Relaxed structures from a DFT study of Al (Fm-3m); in tension along [210]

They can include metastable forms, forms that only their symmetry keeps from distorting, and reference structures, such as a clean host or a free molecule. Many lattices were held, and may come from another functional.

The crystal (Al), relaxed in r2SCAN with its tensile strain held at 1% and its other strains free:
{"group": "C2/m", "cell": {"a": 3.986, "b": 3.974, "c": 2.817, "beta": 134.49}, "sites": [["Al", "2a", 0, 0, 0]]}

The crystal (Al), relaxed in r2SCAN with its tensile strain held at 2.5% and its other strains free:
{"group": "C2/m", "cell": {"a": 3.986, "b": 3.955, "c": 2.814, "beta": 133.75}, "sites": [["Al", "2a", 0, 0, 0]]}

The crystal (Al), relaxed in r2SCAN with its tensile strain held at 5% and its other strains free:
{"group": "C2/m", "cell": {"a": 3.993, "b": 3.923, "c": 2.808, "beta": 132.55}, "sites": [["Al", "2a", 0, 0, 0]]}

The crystal (Al), relaxed in r2SCAN with its tensile strain held at 7.5% and its other strains free:
{"group": "C2/m", "cell": {"a": 4.009, "b": 3.889, "c": 2.802, "beta": 131.42}, "sites": [["Al", "2a", 0, 0, 0]]}

The crystal (Al), relaxed in r2SCAN with its tensile strain held at 10% and its other strains free:
{"group": "C2/m", "cell": {"a": 4.044, "b": 3.841, "c": 2.795, "beta": 130.44}, "sites": [["Al", "2a", 0, 0, 0]]}

The crystal (Al), relaxed in r2SCAN with its tensile strain held at 15% and its other strains free:
{"group": "C2/m", "cell": {"a": 4.145, "b": 3.736, "c": 2.77, "beta": 128.68}, "sites": [["Al", "2a", 0, 0, 0]]}

The crystal (Al), relaxed in r2SCAN with its tensile strain held at 17.5% and its other strains free:
{"group": "C2/m", "cell": {"a": 4.211, "b": 3.672, "c": 2.757, "beta": 127.96}, "sites": [["Al", "2a", 0, 0, 0]]}

The crystal (Al), relaxed in r2SCAN with its tensile strain held at 12.5% and its other strains free:
{"group": "C2/m", "cell": {"a": 4.092, "b": 3.787, "c": 2.786, "beta": 129.55}, "sites": [["Al", "2a", 0, 0, 0]]}

The crystal (Al), relaxed in PBEsol with its tensile strain held at 1% and its other strains free:
{"group": "C2/m", "cell": {"a": 4.013, "b": 4.0, "c": 2.837, "beta": 134.48}, "sites": [["Al", "2a", 0, 0, 0]]}

The crystal (Al), relaxed in PBEsol with its tensile strain held at 2.5% and its other strains free:
{"group": "C2/m", "cell": {"a": 4.012, "b": 3.978, "c": 2.833, "beta": 133.73}, "sites": [["Al", "2a", 0, 0, 0]]}

The crystal (Al), relaxed in PBEsol with its tensile strain held at 5% and its other strains free:
{"group": "C2/m", "cell": {"a": 4.018, "b": 3.943, "c": 2.826, "beta": 132.52}, "sites": [["Al", "2a", 0, 0, 0]]}

The crystal (Al), relaxed in PBEsol with its tensile strain held at 7.5% and its other strains free:
{"group": "C2/m", "cell": {"a": 4.035, "b": 3.905, "c": 2.819, "beta": 131.39}, "sites": [["Al", "2a", 0, 0, 0]]}

The crystal (Al), relaxed in PBEsol with its tensile strain held at 10% and its other strains free:
{"group": "C2/m", "cell": {"a": 4.066, "b": 3.859, "c": 2.812, "beta": 130.37}, "sites": [["Al", "2a", 0, 0, 0]]}

The crystal (Al), relaxed in PBEsol with its tensile strain held at 12.5% and its other strains free:
{"group": "C2/m", "cell": {"a": 4.112, "b": 3.808, "c": 2.802, "beta": 129.46}, "sites": [["Al", "2a", 0, 0, 0]]}

The crystal (Al), relaxed in PBEsol with its tensile strain held at 17.5% and its other strains free:
{"group": "C2/m", "cell": {"a": 4.226, "b": 3.699, "c": 2.772, "beta": 127.8}, "sites": [["Al", "2a", 0, 0, 0]]}

The crystal (Al), relaxed in PBEsol with its tensile strain held at 16.25% and its other strains free:
{"group": "C2/m", "cell": {"a": 4.19, "b": 3.731, "c": 2.779, "beta": 128.15}, "sites": [["Al", "2a", 0, 0, 0]]}

The crystal (Al), relaxed in PBEsol with its tensile strain held at 15% and its other strains free:
{"group": "C2/m", "cell": {"a": 4.161, "b": 3.758, "c": 2.787, "beta": 128.56}, "sites": [["Al", "2a", 0, 0, 0]]}

The crystal (Al), relaxed in RPBE with its tensile strain held at 1% and its other strains free:
{"group": "C2/m", "cell": {"a": 4.06, "b": 4.047, "c": 2.869, "beta": 134.48}, "sites": [["Al", "2a", 0, 0, 0]]}

The crystal (Al), relaxed in RPBE with its tensile strain held at 2.5% and its other strains free:
{"group": "C2/m", "cell": {"a": 4.058, "b": 4.024, "c": 2.865, "beta": 133.72}, "sites": [["Al", "2a", 0, 0, 0]]}

The crystal (Al), relaxed in RPBE with its tensile strain held at 5% and its other strains free:
{"group": "C2/m", "cell": {"a": 4.065, "b": 3.988, "c": 2.857, "beta": 132.51}, "sites": [["Al", "2a", 0, 0, 0]]}

The crystal (Al), relaxed in RPBE with its tensile strain held at 7.5% and its other strains free:
{"group": "C2/m", "cell": {"a": 4.079, "b": 3.953, "c": 2.849, "beta": 131.35}, "sites": [["Al", "2a", 0, 0, 0]]}

The crystal (Al), relaxed in RPBE with its tensile strain held at 10% and its other strains free:
{"group": "C2/m", "cell": {"a": 4.11, "b": 3.908, "c": 2.84, "beta": 130.32}, "sites": [["Al", "2a", 0, 0, 0]]}

The crystal (Al), relaxed in RPBE with its tensile strain held at 12.5% and its other strains free:
{"group": "C2/m", "cell": {"a": 4.154, "b": 3.858, "c": 2.831, "beta": 129.39}, "sites": [["Al", "2a", 0, 0, 0]]}

The crystal (Al), relaxed in RPBE with its tensile strain held at 17.5% and its other strains free:
{"group": "C2/m", "cell": {"a": 4.263, "b": 3.754, "c": 2.799, "beta": 127.67}, "sites": [["Al", "2a", 0, 0, 0]]}

The crystal (Al), relaxed in RPBE with its tensile strain held at 16.25% and its other strains free:
{"group": "C2/m", "cell": {"a": 4.23, "b": 3.784, "c": 2.807, "beta": 128.04}, "sites": [["Al", "2a", 0, 0, 0]]}

The crystal (Al), relaxed in RPBE with its tensile strain held at 15% and its other strains free:
{"group": "C2/m", "cell": {"a": 4.2, "b": 3.812, "c": 2.815, "beta": 128.45}, "sites": [["Al", "2a", 0, 0, 0]]}
